Relaxed point defects in Nb3TiO6 (R-3)

Each is one defect in a periodic cell, named by the atoms that it adds and removes. Nearby atoms may have rearranged, and its site needn't be the most stable one. Unless it was free, the lattice is the bulk crystal's, which may come from another functional.

One Ti vacancy (Nb24O48Ti7, charge +2), loosely relaxed in r2SCAN:
79
Lattice="0 9.1499 4.8063 7.924 -4.5749 4.8063 7.924 4.5749 -4.8063" pbc="T T T"
O 8.921 3.239 -2.471
O 6.137 4.267 -2.517
O 8.544 6.198 -2.474
Nb 5.026 5.286 -1.226
Nb 10.03 6.71 -1.209
Nb 8.603 1.621 -1.1
O 13.097 1.167 -0.066
O 2.392 1.802 -0.052
O 8.28 10.762 -0.091
O 5.163 1.151 0.014
O 10.323 1.815 0
O 7.569 2.888 0.012
O 12.236 3.879 -0.016
O 9.665 5.279 0.034
O 6.445 5.793 -0.024
O 9.131 8.01 0.048
O 6.393 8.625 0.003
O 4.345 3.91 0.085
Ti 11.91 2.245 0.831
Ti 3.935 2.201 0.87
Ti 7.953 9.247 0.876
Nb 9.565 0.177 1.145
Nb 6.982 1.429 1.129
Nb 14.873 1.35 1.14
Nb 3.23 5.349 1.148
Nb 10.941 8.263 1.135
Nb 7.247 12.219 1.131
Nb 1.629 0.142 1.154
Nb 11.164 5.255 1.196
Nb 5.743 7.019 1.241
O 3.345 0.856 2.321
O 11.325 0.865 2.317
O 5.448 2.472 2.346
O 2.988 3.503 2.337
O 10.988 3.5 2.342
O 7.341 7.715 2.346
O 9.454 9.377 2.277
O 6.986 10.38 2.286
O 13.44 2.469 2.351
O 8.862 -1.224 2.515
O 4.931 5.621 2.533
O 12.837 5.621 2.515
O 2.45 6.651 2.513
O 10.356 6.656 2.522
O 4.555 8.295 2.51
O 12.463 8.282 2.504
O 6.382 -0.219 2.558
O 8.517 1.438 2.552
Nb 8.62 -3.079 3.67
Nb 4.952 0.906 3.702
Nb 10.251 2.094 3.705
Nb 4.612 3.812 3.697
Nb 12.63 3.826 3.698
Nb 0.967 7.812 3.656
Nb 8.91 7.834 3.689
Nb 6.271 9.015 3.704
Nb 14.207 8.983 3.662
Ti 7.902 -0.028 3.944
Ti 3.97 6.898 3.976
Ti 11.872 6.889 3.964
O 13.493 7.312 4.74
O 7.523 -1.648 4.773
O 9.507 0.462 4.829
O 6.712 1.099 4.85
O 9.183 3.455 4.788
O 6.333 4.055 4.786
O 11.554 5.241 4.815
O 3.581 5.28 4.846
O 8.282 6.213 4.785
O 5.548 7.365 4.836
O 2.756 8.027 4.778
O 10.682 8.014 4.831
Ti 7.925 4.59 5.632
Nb 5.609 2.422 5.933
Nb 10.96 3.642 5.935
Nb 7.235 7.658 5.95
O 7.327 3.155 7.071
O 9.467 4.775 7.067
O 7.001 5.788 7.084

One Ti vacancy (Nb24O48Ti7, charge +4), loosely relaxed in r2SCAN:
79
Lattice="0 9.1499 4.8063 7.924 -4.5749 4.8063 7.924 4.5749 -4.8063" pbc="T T T"
O 9.107 3.254 -2.501
O 6.186 4.338 -2.506
O 8.602 6.196 -2.535
Nb 8.847 1.809 -1.273
Nb 4.988 5.347 -1.183
Nb 10.039 6.692 -1.185
O 13.094 1.169 -0.09
O 2.387 1.81 -0.127
O 7.609 2.646 -0.055
O 5.192 1.238 -0.008
O 12.174 3.87 -0.015
O 6.47 5.754 0.009
O 6.377 8.648 0.015
O 8.288 10.769 -0.036
O 10.269 1.797 0.082
O 4.347 3.902 0.073
O 9.604 5.287 0.071
O 9.141 8.024 0.078
Ti 3.866 2.243 0.852
Ti 12.008 2.26 0.887
Ti 7.923 9.208 0.855
Nb 9.588 0.107 1.132
Nb 1.64 0.195 1.071
Nb 14.896 1.33 1.13
Nb 7.221 12.228 1.149
Nb 3.237 5.327 1.161
Nb 11.113 5.25 1.211
Nb 5.766 6.985 1.228
Nb 10.942 8.259 1.169
Nb 6.907 1.487 1.271
O 11.312 0.834 2.313
O 3.344 0.871 2.261
O 13.431 2.486 2.285
O 3.001 3.484 2.326
O 9.464 9.401 2.348
O 5.475 2.457 2.371
O 10.983 3.499 2.362
O 7.342 7.778 2.363
O 7.055 10.395 2.423
O 8.844 -1.194 2.503
O 6.361 -0.201 2.508
O 8.513 1.467 2.519
O 4.922 5.608 2.55
O 12.826 5.622 2.527
O 2.456 6.634 2.517
O 4.575 8.289 2.529
O 12.464 8.269 2.519
O 10.341 6.649 2.57
Nb 8.598 -3.074 3.608
Nb 0.954 7.792 3.638
Nb 14.204 8.993 3.646
Nb 4.878 0.894 3.719
Nb 10.262 2.088 3.717
Nb 4.598 3.795 3.723
Nb 12.604 3.796 3.715
Nb 8.926 7.809 3.718
Nb 6.188 9.035 3.696
Ti 7.918 -0.032 3.977
Ti 11.914 6.847 3.969
Ti 3.934 6.862 3.968
O 7.511 -1.645 4.746
O 2.751 8.034 4.739
O 9.492 0.457 4.846
O 6.664 1.082 4.805
O 9.189 3.462 4.779
O 6.326 4.027 4.783
O 11.566 5.235 4.85
O 8.241 6.222 4.768
O 13.519 7.332 4.762
O 5.521 7.393 4.814
O 10.702 7.983 4.849
O 3.586 5.265 4.867
Ti 7.915 4.565 5.612
Nb 5.593 2.399 5.938
Nb 10.951 3.633 5.94
Nb 7.19 7.684 5.923
O 9.451 4.758 7.043
O 6.98 5.806 7.043
O 7.32 3.146 7.061

One Ti vacancy (Nb24O48Ti7, charge -4), loosely relaxed in r2SCAN:
79
Lattice="0 9.1499 4.8063 7.924 -4.5749 4.8063 7.924 4.5749 -4.8063" pbc="T T T"
O 8.96 3.179 -2.483
O 6.194 4.363 -2.481
O 8.61 6.165 -2.479
Nb 8.578 1.588 -1.092
Nb 5.013 5.499 -1.097
Nb 10.182 6.636 -1.093
O 13.108 1.198 -0.059
O 2.404 1.775 -0.056
O 8.257 10.757 -0.061
O 5.152 1.135 0.021
O 10.33 1.805 -0.02
O 7.568 2.862 0.022
O 4.319 3.879 -0.027
O 12.285 3.898 0.02
O 9.578 5.119 0.021
O 6.625 5.743 0.014
O 9.118 8.045 -0.024
O 6.328 8.697 0.024
Ti 3.929 2.279 0.869
Ti 11.911 2.266 0.871
Ti 7.931 9.185 0.87
Nb 9.56 0.177 1.109
Nb 6.968 1.379 1.102
Nb 11.164 5.346 1.1
Nb 3.299 5.356 1.112
Nb 5.638 7 1.103
Nb 10.91 8.19 1.113
Nb 1.6 0.137 1.176
Nb 14.925 1.316 1.181
Nb 7.242 12.268 1.177
O 3.379 0.846 2.302
O 11.306 0.865 2.272
O 5.492 2.497 2.311
O 13.429 2.512 2.303
O 3.021 3.504 2.275
O 10.947 3.512 2.317
O 7.34 7.727 2.314
O 9.45 9.366 2.274
O 6.967 10.378 2.305
O 8.878 -1.229 2.509
O 8.512 1.422 2.529
O 4.9 5.636 2.523
O 2.417 6.64 2.509
O 10.356 6.656 2.53
O 12.469 8.304 2.509
O 6.393 -0.234 2.557
O 12.849 5.654 2.558
O 4.523 8.301 2.562
Nb 8.604 -3.083 3.705
Nb 4.918 0.954 3.702
Nb 10.267 2.108 3.689
Nb 4.616 3.779 3.686
Nb 12.562 3.781 3.704
Nb 0.956 7.813 3.7
Nb 8.892 7.842 3.688
Nb 6.293 8.99 3.705
Nb 14.212 8.993 3.704
Ti 7.904 -0.005 3.938
Ti 11.897 6.843 3.935
Ti 3.972 6.881 3.936
O 7.54 -1.612 4.791
O 9.513 0.472 4.807
O 6.725 1.137 4.844
O 9.128 3.439 4.798
O 6.336 4.101 4.8
O 3.579 5.245 4.808
O 11.501 5.251 4.844
O 8.304 6.193 4.799
O 5.549 7.327 4.839
O 13.473 7.333 4.783
O 2.762 7.997 4.788
O 10.684 8.001 4.811
Ti 7.923 4.577 5.675
Nb 5.59 2.454 5.937
Nb 10.924 3.609 5.94
Nb 7.256 7.66 5.936
O 7.34 3.157 7.1
O 9.453 4.787 7.101
O 6.987 5.798 7.104

One Ti vacancy (Nb24O48Ti7, charge +1, atomic moments summing to 0.9 μB), loosely relaxed in r2SCAN:
79
Lattice="0 9.1499 4.8063 7.924 -4.5749 4.8063 7.924 4.5749 -4.8063" pbc="T T T"
O 8.922 3.221 -2.476
O 6.137 4.326 -2.529
O 8.56 6.191 -2.495
Nb 5.011 5.358 -1.187
Nb 10.024 6.679 -1.202
Nb 8.594 1.618 -1.088
O 13.101 1.176 -0.086
O 2.396 1.79 -0.056
O 8.271 10.758 -0.088
O 5.165 1.151 0.023
O 10.325 1.816 -0.008
O 7.563 2.897 0.014
O 12.238 3.88 -0.011
O 6.469 5.762 0.008
O 9.141 8.017 0.037
O 6.387 8.632 0.011
O 4.337 3.902 0.075
O 9.628 5.289 0.067
Ti 11.917 2.235 0.837
Ti 3.932 2.218 0.867
Ti 7.956 9.239 0.877
Nb 9.559 0.186 1.136
Nb 14.884 1.331 1.128
Nb 6.983 1.44 1.13
Nb 10.943 8.253 1.135
Nb 7.236 12.233 1.147
Nb 1.62 0.127 1.153
Nb 3.239 5.339 1.151
Nb 11.177 5.269 1.173
Nb 5.731 7.017 1.213
O 3.343 0.852 2.31
O 11.322 0.867 2.309
O 13.447 2.483 2.308
O 2.985 3.491 2.344
O 10.988 3.507 2.337
O 7.341 7.712 2.34
O 9.455 9.378 2.277
O 6.983 10.375 2.29
O 5.442 2.473 2.354
O 8.866 -1.218 2.512
O 4.926 5.616 2.547
O 12.842 5.624 2.519
O 2.45 6.641 2.511
O 10.359 6.66 2.523
O 4.56 8.289 2.516
O 12.463 8.286 2.502
O 6.381 -0.214 2.558
O 8.519 1.443 2.551
Nb 8.622 -3.077 3.665
Nb 4.935 0.91 3.71
Nb 10.266 2.091 3.711
Nb 4.606 3.81 3.709
Nb 12.62 3.797 3.707
Nb 0.966 7.806 3.659
Nb 8.904 7.838 3.69
Nb 6.284 9.019 3.716
Nb 14.21 8.981 3.657
Ti 7.907 -0.026 3.941
Ti 3.976 6.892 3.97
Ti 11.874 6.88 3.956
O 13.488 7.316 4.746
O 7.527 -1.638 4.769
O 9.507 0.462 4.83
O 6.712 1.107 4.836
O 9.18 3.45 4.793
O 6.332 4.062 4.793
O 11.544 5.235 4.81
O 8.288 6.209 4.789
O 5.551 7.357 4.838
O 2.759 8.02 4.773
O 10.684 8.013 4.829
O 3.581 5.28 4.852
Ti 7.928 4.587 5.64
Nb 5.607 2.418 5.934
Nb 10.96 3.632 5.934
Nb 7.241 7.668 5.945
O 7.331 3.147 7.072
O 9.472 4.769 7.069
O 7.003 5.794 7.079

One Nb vacancy (Nb23O48Ti8, charge +1), loosely relaxed in r2SCAN:
79
Lattice="0 9.1499 4.8063 7.924 -4.5749 4.8063 7.924 4.5749 -4.8063" pbc="T T T"
O 8.738 3.362 -2.369
O 6.336 4.353 -2.302
O 8.41 6.062 -2.289
Nb 8.593 1.507 -1.156
Nb 10.24 6.664 -1.169
Nb 4.889 5.463 -1.105
Ti 7.963 4.547 -0.911
O 5.159 1.154 -0.006
O 13.166 1.199 0.009
O 2.331 1.775 -0.046
O 10.295 1.782 -0.043
O 7.558 2.95 -0.001
O 4.268 3.872 0.009
O 12.262 3.901 -0.001
O 9.504 5.044 -0.002
O 6.685 5.663 -0.029
O 9.153 8.011 -0.032
O 6.352 8.627 -0.037
O 8.296 10.759 0.034
Ti 11.867 2.275 0.832
Ti 7.937 9.077 0.83
Ti 3.893 2.189 0.909
Nb 9.563 0.152 1.101
Nb 6.951 1.35 1.111
Nb 3.256 5.344 1.107
Nb 11.207 5.365 1.111
Nb 5.6 6.982 1.104
Nb 10.949 8.201 1.121
Nb 7.222 12.151 1.238
Nb 14.913 1.465 1.252
O 3.407 0.904 2.3
O 11.294 0.863 2.266
O 5.511 2.505 2.302
O 13.429 2.477 2.27
O 3.02 3.516 2.305
O 10.962 3.508 2.278
O 7.327 7.717 2.283
O 9.439 9.342 2.283
O 6.906 10.366 2.28
O 8.865 -1.269 2.491
O 6.397 -0.209 2.522
O 8.512 1.406 2.493
O 4.856 5.64 2.52
O 12.83 5.638 2.514
O 2.346 6.647 2.465
O 10.38 6.665 2.526
O 4.548 8.267 2.499
O 12.528 8.315 2.539
Nb 8.771 -2.985 3.668
Nb 4.913 0.953 3.68
Nb 10.241 2.133 3.672
Nb 4.651 3.781 3.692
Nb 12.573 3.783 3.671
Nb 1.048 7.774 3.738
Nb 8.876 7.803 3.677
Nb 6.248 8.987 3.677
Nb 14.313 9.035 3.769
Ti 3.963 6.866 3.947
Ti 11.897 6.866 3.942
Ti 7.888 0.047 3.953
O 2.682 8.006 4.679
O 9.493 0.499 4.789
O 6.727 1.144 4.845
O 9.137 3.463 4.79
O 6.35 4.1 4.828
O 3.59 5.247 4.817
O 11.563 5.247 4.818
O 8.28 6.197 4.811
O 5.522 7.357 4.832
O 13.512 7.393 4.817
O 10.673 7.971 4.821
O 7.627 -1.595 4.853
Ti 7.94 4.573 5.686
Nb 10.926 3.629 5.921
Nb 7.218 7.642 5.925
Nb 5.616 2.463 5.953
O 9.5 4.823 7.099
O 7.393 3.17 7.165
O 7.031 5.814 7.171

One Nb vacancy (Nb23O48Ti8, charge +3), loosely relaxed in r2SCAN:
79
Lattice="0 9.1499 4.8063 7.924 -4.5749 4.8063 7.924 4.5749 -4.8063" pbc="T T T"
O 8.696 3.378 -2.365
O 6.302 4.4 -2.358
O 8.387 6.08 -2.273
Nb 8.59 1.518 -1.16
Nb 10.235 6.668 -1.176
Nb 4.88 5.465 -1.099
Ti 7.986 4.554 -0.9
O 2.365 1.795 -0.062
O 10.293 1.787 -0.053
O 5.163 1.143 -0.007
O 13.19 1.225 -0.012
O 7.547 2.959 -0.003
O 4.274 3.871 0.001
O 12.255 3.905 0.004
O 9.498 5.056 0.009
O 6.669 5.677 -0.048
O 9.152 8.032 -0.049
O 6.351 8.639 -0.036
O 8.288 10.813 0.103
Ti 11.865 2.278 0.817
Ti 7.935 9.036 0.848
Ti 3.923 2.182 0.925
Nb 9.579 0.175 1.095
Nb 6.95 1.362 1.11
Nb 3.251 5.32 1.097
Nb 11.201 5.364 1.12
Nb 5.605 6.984 1.105
Nb 10.945 8.209 1.131
Nb 14.921 1.574 1.252
Nb 7.122 12.165 1.313
O 3.397 0.902 2.3
O 11.289 0.882 2.264
O 5.51 2.499 2.304
O 13.435 2.503 2.267
O 3.019 3.518 2.299
O 10.959 3.511 2.285
O 7.333 7.713 2.266
O 9.427 9.344 2.286
O 6.885 10.368 2.277
O 2.281 6.554 2.435
O 8.885 -1.259 2.486
O 6.412 -0.213 2.527
O 8.505 1.407 2.506
O 4.845 5.65 2.523
O 12.822 5.635 2.52
O 10.376 6.672 2.534
O 4.54 8.245 2.504
O 12.53 8.317 2.539
Nb 8.897 -2.945 3.564
Nb 4.909 0.936 3.672
Nb 10.232 2.145 3.665
Nb 4.647 3.781 3.68
Nb 12.574 3.791 3.678
Nb 1.083 7.578 3.689
Nb 8.877 7.801 3.685
Nb 6.245 8.988 3.684
Nb 14.307 9.036 3.772
Ti 7.883 0.087 3.947
Ti 11.874 6.867 3.94
Ti 4.011 6.842 3.973
O 2.662 7.979 4.634
O 7.684 -1.647 4.802
O 9.501 0.487 4.78
O 9.137 3.453 4.826
O 6.343 4.097 4.815
O 3.59 5.241 4.822
O 11.555 5.242 4.83
O 8.302 6.196 4.832
O 5.535 7.353 4.849
O 13.503 7.404 4.806
O 10.67 7.977 4.832
O 6.721 1.13 4.866
Ti 7.892 4.566 5.671
Nb 10.923 3.639 5.924
Nb 7.224 7.64 5.933
Nb 5.617 2.453 5.971
O 7.407 3.176 7.162
O 9.533 4.78 7.189
O 7.069 5.799 7.165

One Nb vacancy (Nb23O48Ti8, charge -1, atomic moments summing to 1.7 μB), loosely relaxed in r2SCAN:
79
Lattice="0 9.1499 4.8063 7.924 -4.5749 4.8063 7.924 4.5749 -4.8063" pbc="T T T"
O 8.761 3.335 -2.306
O 6.374 4.363 -2.345
O 8.403 6.07 -2.233
Nb 10.24 6.662 -1.173
Nb 8.587 1.509 -1.129
Nb 4.912 5.478 -1.112
Ti 8.001 4.554 -0.968
O 2.364 1.834 -0.11
O 5.17 1.161 0.001
O 13.136 1.169 0.018
O 10.306 1.791 -0.029
O 7.563 2.951 0.006
O 4.288 3.89 0.003
O 12.269 3.899 -0.002
O 9.517 5.041 0.002
O 6.681 5.649 -0.023
O 9.144 8.005 -0.024
O 6.351 8.632 -0.019
O 8.287 10.727 -0.01
Ti 3.831 2.189 0.856
Ti 11.887 2.277 0.851
Ti 7.934 9.094 0.856
Nb 9.554 0.163 1.108
Nb 6.948 1.358 1.104
Nb 3.275 5.351 1.105
Nb 11.212 5.364 1.108
Nb 5.606 6.976 1.099
Nb 10.935 8.19 1.109
Nb 14.939 1.43 1.189
Nb 7.264 12.165 1.167
O 3.412 0.904 2.296
O 11.291 0.864 2.276
O 5.541 2.51 2.325
O 13.428 2.488 2.279
O 3.02 3.513 2.292
O 10.957 3.516 2.29
O 7.332 7.7 2.296
O 9.447 9.344 2.284
O 6.951 10.355 2.28
O 8.859 -1.231 2.505
O 6.395 -0.203 2.516
O 8.514 1.438 2.496
O 4.874 5.63 2.509
O 12.832 5.636 2.514
O 2.369 6.644 2.478
O 10.365 6.656 2.515
O 4.563 8.266 2.504
O 12.497 8.302 2.528
Nb 8.646 -2.989 3.717
Nb 4.915 0.96 3.667
Nb 10.251 2.137 3.684
Nb 4.656 3.776 3.68
Nb 12.571 3.777 3.683
Nb 8.879 7.807 3.688
Nb 6.269 8.985 3.69
Nb 14.265 9.003 3.744
Nb 1.013 7.789 3.759
Ti 7.902 0.051 3.933
Ti 11.897 6.865 3.944
Ti 3.954 6.877 3.955
O 2.71 7.981 4.695
O 7.541 -1.556 4.832
O 9.499 0.499 4.794
O 6.731 1.16 4.83
O 9.14 3.462 4.805
O 6.351 4.105 4.832
O 3.599 5.235 4.811
O 11.544 5.244 4.82
O 8.298 6.191 4.82
O 5.535 7.354 4.835
O 13.479 7.36 4.833
O 10.674 7.98 4.818
Ti 7.94 4.576 5.711
Nb 5.611 2.459 5.941
Nb 10.929 3.622 5.94
Nb 7.234 7.653 5.925
O 7.379 3.153 7.147
O 9.469 4.798 7.149
O 7.007 5.809 7.142

One Nb vacancy (Nb23O48Ti8, charge -3), loosely relaxed in r2SCAN:
79
Lattice="0 9.1499 4.8063 7.924 -4.5749 4.8063 7.924 4.5749 -4.8063" pbc="T T T"
O 6.411 4.366 -2.361
O 8.786 3.32 -2.278
O 8.413 6.074 -2.204
Nb 10.243 6.658 -1.173
Nb 8.584 1.517 -1.118
Nb 4.932 5.493 -1.115
Ti 8.027 4.562 -1.025
O 2.368 1.868 -0.135
O 8.282 10.704 -0.06
O 13.107 1.146 0.023
O 5.174 1.158 -0.003
O 10.311 1.802 -0.024
O 7.56 2.947 0.005
O 4.298 3.899 -0.004
O 12.275 3.897 -0.007
O 9.528 5.037 0.003
O 6.682 5.648 -0.017
O 9.143 7.999 -0.019
O 6.345 8.637 -0.001
Ti 3.807 2.191 0.829
Ti 11.907 2.276 0.864
Ti 7.931 9.127 0.869
Nb 9.551 0.181 1.111
Nb 6.945 1.364 1.101
Nb 14.968 1.4 1.129
Nb 3.29 5.358 1.108
Nb 11.216 5.361 1.102
Nb 5.608 6.972 1.097
Nb 10.923 8.176 1.097
Nb 7.274 12.159 1.12
O 3.417 0.904 2.293
O 11.287 0.865 2.286
O 5.557 2.516 2.334
O 13.419 2.497 2.288
O 3.018 3.513 2.286
O 10.949 3.522 2.3
O 7.336 7.68 2.307
O 9.452 9.348 2.281
O 6.969 10.34 2.282
O 8.866 -1.203 2.509
O 6.396 -0.204 2.509
O 8.515 1.469 2.489
O 4.892 5.619 2.503
O 12.833 5.632 2.516
O 2.395 6.641 2.497
O 10.35 6.643 2.502
O 4.57 8.267 2.509
O 12.471 8.293 2.518
Nb 8.575 -2.97 3.734
Nb 4.922 0.966 3.666
Nb 10.254 2.14 3.697
Nb 4.654 3.773 3.677
Nb 12.562 3.772 3.7
Nb 8.884 7.806 3.689
Nb 6.281 8.976 3.691
Nb 14.232 8.985 3.726
Nb 0.974 7.815 3.805
Ti 7.92 0.021 3.919
Ti 11.904 6.871 3.943
Ti 3.939 6.889 3.964
O 2.741 7.977 4.718
O 7.473 -1.534 4.842
O 9.504 0.499 4.8
O 6.729 1.168 4.817
O 9.139 3.461 4.818
O 6.351 4.11 4.835
O 3.606 5.228 4.813
O 11.526 5.24 4.825
O 8.316 6.187 4.825
O 5.548 7.35 4.836
O 10.675 7.993 4.811
O 13.455 7.325 4.851
Ti 7.934 4.577 5.742
Nb 5.611 2.45 5.93
Nb 7.245 7.653 5.922
Nb 10.925 3.616 5.956
O 7.374 3.143 7.134
O 6.983 5.806 7.116
O 9.457 4.798 7.18

One Nb vacancy (Nb23O48Ti8, charge -2, atomic moments summing to 0.9 μB), loosely relaxed in r2SCAN:
79
Lattice="0 9.1499 4.8063 7.924 -4.5749 4.8063 7.924 4.5749 -4.8063" pbc="T T T"
O 6.391 4.369 -2.357
O 8.773 3.329 -2.27
O 8.41 6.074 -2.225
Nb 10.237 6.661 -1.17
Nb 8.581 1.512 -1.118
Nb 4.924 5.479 -1.111
Ti 8.023 4.55 -0.999
O 2.362 1.849 -0.118
O 5.17 1.16 0.002
O 13.126 1.165 0.018
O 10.309 1.796 -0.023
O 7.564 2.948 0.017
O 4.29 3.888 0.001
O 12.273 3.898 -0.002
O 9.522 5.043 0.007
O 6.678 5.646 -0.022
O 9.142 8.009 -0.02
O 6.35 8.634 -0.012
O 8.278 10.731 -0.035
Ti 3.818 2.188 0.845
Ti 11.894 2.278 0.859
Ti 7.932 9.124 0.865
Nb 9.552 0.167 1.106
Nb 6.946 1.357 1.1
Nb 3.281 5.352 1.113
Nb 11.21 5.363 1.109
Nb 5.611 6.972 1.098
Nb 10.925 8.188 1.104
Nb 7.266 12.184 1.126
Nb 14.95 1.41 1.17
O 3.411 0.903 2.296
O 11.29 0.859 2.28
O 5.55 2.51 2.331
O 13.427 2.481 2.281
O 3.018 3.509 2.29
O 10.956 3.514 2.295
O 7.337 7.696 2.298
O 9.451 9.35 2.284
O 6.97 10.352 2.28
O 8.867 -1.227 2.51
O 6.398 -0.207 2.518
O 8.512 1.439 2.501
O 4.886 5.622 2.504
O 12.833 5.634 2.514
O 2.388 6.641 2.487
O 10.354 6.649 2.506
O 4.572 8.267 2.503
O 12.481 8.3 2.522
Nb 8.621 -2.998 3.72
Nb 4.914 0.962 3.664
Nb 10.254 2.133 3.691
Nb 4.654 3.777 3.676
Nb 12.57 3.772 3.692
Nb 8.88 7.807 3.69
Nb 6.281 8.982 3.691
Nb 14.233 8.998 3.728
Nb 0.983 7.818 3.783
Ti 7.905 0.05 3.931
Ti 11.901 6.867 3.943
Ti 3.942 6.891 3.96
O 2.736 7.994 4.694
O 7.53 -1.553 4.828
O 9.5 0.494 4.8
O 6.73 1.161 4.829
O 9.14 3.457 4.81
O 6.349 4.106 4.83
O 3.602 5.231 4.81
O 11.536 5.235 4.818
O 8.306 6.186 4.82
O 13.459 7.342 4.841
O 5.544 7.355 4.835
O 10.673 7.985 4.814
Ti 7.936 4.571 5.718
Nb 5.606 2.458 5.938
Nb 10.928 3.615 5.949
Nb 7.24 7.652 5.922
O 7.369 3.154 7.137
O 6.997 5.808 7.133
O 9.463 4.805 7.155

One O vacancy (Nb24O47Ti8, charge +2), loosely relaxed in r2SCAN:
79
Lattice="0 9.1499 4.8063 7.924 -4.5749 4.8063 7.924 4.5749 -4.8063" pbc="T T T"
O 8.908 3.402 -2.255
O 6.507 4.469 -2.268
Nb 8.634 1.488 -1.117
Nb 4.93 5.541 -1.133
Nb 10.177 6.779 -1.146
Ti 7.881 4.459 -0.774
O 9.466 5.139 -0.065
O 5.176 1.162 -0.008
O 13.126 1.184 -0.007
O 2.408 1.783 0.005
O 10.31 1.775 0.006
O 4.351 3.914 -0.027
O 12.203 3.912 -0.029
O 6.732 5.721 -0.008
O 9.139 8.078 -0.018
O 6.342 8.676 -0.019
O 8.282 10.772 0.01
O 7.585 2.905 0.092
Ti 3.983 2.319 0.842
Ti 11.855 2.315 0.873
Ti 7.887 9.169 0.884
Nb 1.8 0.081 1.113
Nb 9.571 0.123 1.136
Nb 14.841 1.369 1.093
Nb 3.274 5.367 1.109
Nb 11.157 5.378 1.109
Nb 5.611 7.029 1.11
Nb 10.914 8.2 1.13
Nb 7.267 12.237 1.12
Nb 6.946 1.293 1.159
O 3.346 0.87 2.308
O 11.301 0.867 2.295
O 5.492 2.485 2.291
O 13.427 2.506 2.273
O 3.021 3.532 2.284
O 10.942 3.519 2.278
O 7.333 7.74 2.291
O 9.479 9.346 2.315
O 7.004 10.397 2.309
O 8.857 -1.254 2.513
O 6.37 -0.239 2.528
O 8.508 1.401 2.526
O 4.913 5.627 2.502
O 12.798 5.635 2.494
O 2.421 6.646 2.488
O 10.336 6.655 2.508
O 4.551 8.28 2.506
O 12.467 8.292 2.499
Nb 8.63 -3.094 3.701
Nb 4.894 0.938 3.681
Nb 10.234 2.136 3.681
Nb 4.661 3.777 3.67
Nb 12.571 3.804 3.674
Nb 0.923 7.785 3.658
Nb 8.879 7.793 3.69
Nb 6.272 8.99 3.692
Nb 14.205 8.998 3.688
Ti 3.99 6.816 3.905
Ti 7.931 0.003 3.955
Ti 11.894 6.861 3.953
O 9.509 0.488 4.81
O 6.685 1.1 4.81
O 9.13 3.451 4.792
O 6.327 4.07 4.805
O 3.591 5.227 4.799
O 11.526 5.245 4.811
O 8.267 6.18 4.786
O 5.528 7.343 4.807
O 13.468 7.368 4.84
O 2.713 7.942 4.756
O 10.67 7.968 4.819
O 7.618 -1.619 4.864
Ti 7.927 4.576 5.666
Nb 5.59 2.431 5.922
Nb 10.922 3.635 5.927
Nb 7.224 7.629 5.936
O 7.313 3.13 7.098
O 9.451 4.775 7.096
O 6.997 5.797 7.116

One O vacancy (Nb24O47Ti8, charge -2), loosely relaxed in r2SCAN:
79
Lattice="0 9.1499 4.8063 7.924 -4.5749 4.8063 7.924 4.5749 -4.8063" pbc="T T T"
O 8.883 3.311 -2.262
O 6.399 4.373 -2.243
Nb 10.196 6.682 -1.175
Nb 8.613 1.482 -1.111
Nb 4.923 5.536 -1.117
Ti 7.891 4.545 -0.884
O 2.443 1.786 -0.057
O 9.121 8.032 -0.051
O 5.202 1.166 -0.008
O 13.097 1.189 -0.01
O 10.31 1.78 0.006
O 4.333 3.917 -0.015
O 12.222 3.914 -0.017
O 9.486 5.091 -0.038
O 6.716 5.712 0.004
O 6.333 8.662 -0.005
O 8.288 10.755 -0.003
O 7.609 2.929 0.05
Ti 3.944 2.287 0.837
Ti 11.914 2.272 0.862
Ti 7.932 9.159 0.861
Nb 9.566 0.147 1.126
Nb 6.966 1.32 1.125
Nb 3.278 5.372 1.117
Nb 11.181 5.368 1.093
Nb 5.598 7.029 1.12
Nb 10.912 8.18 1.099
Nb 7.254 12.237 1.123
Nb 1.617 0.156 1.169
Nb 14.965 1.323 1.17
O 3.368 0.845 2.284
O 11.299 0.859 2.301
O 5.5 2.49 2.297
O 13.436 2.501 2.3
O 3.01 3.512 2.27
O 10.94 3.531 2.302
O 7.339 7.713 2.296
O 9.466 9.338 2.293
O 6.989 10.375 2.306
O 8.863 -1.231 2.526
O 6.38 -0.21 2.514
O 8.518 1.424 2.508
O 4.905 5.623 2.497
O 12.81 5.637 2.496
O 10.335 6.649 2.495
O 2.42 6.658 2.506
O 4.557 8.292 2.506
O 12.464 8.298 2.507
Nb 8.616 -3.088 3.716
Nb 4.904 0.956 3.675
Nb 10.247 2.132 3.687
Nb 4.624 3.776 3.675
Nb 12.561 3.79 3.684
Nb 0.953 7.832 3.711
Nb 8.886 7.803 3.691
Nb 6.297 8.983 3.691
Nb 14.228 9.015 3.717
Ti 3.959 6.875 3.948
Ti 11.907 6.864 3.939
Ti 7.907 -0.02 3.955
O 7.567 -1.589 4.841
O 9.503 0.512 4.817
O 6.684 1.121 4.821
O 9.13 3.457 4.79
O 6.329 4.089 4.786
O 3.594 5.226 4.8
O 11.519 5.249 4.818
O 8.283 6.183 4.791
O 5.551 7.339 4.818
O 13.451 7.351 4.827
O 2.774 7.978 4.794
O 10.668 7.971 4.818
Ti 7.913 4.571 5.67
Nb 5.588 2.456 5.922
Nb 10.919 3.63 5.931
Nb 7.248 7.643 5.935
O 7.332 3.171 7.092
O 9.448 4.784 7.092
O 6.992 5.812 7.108
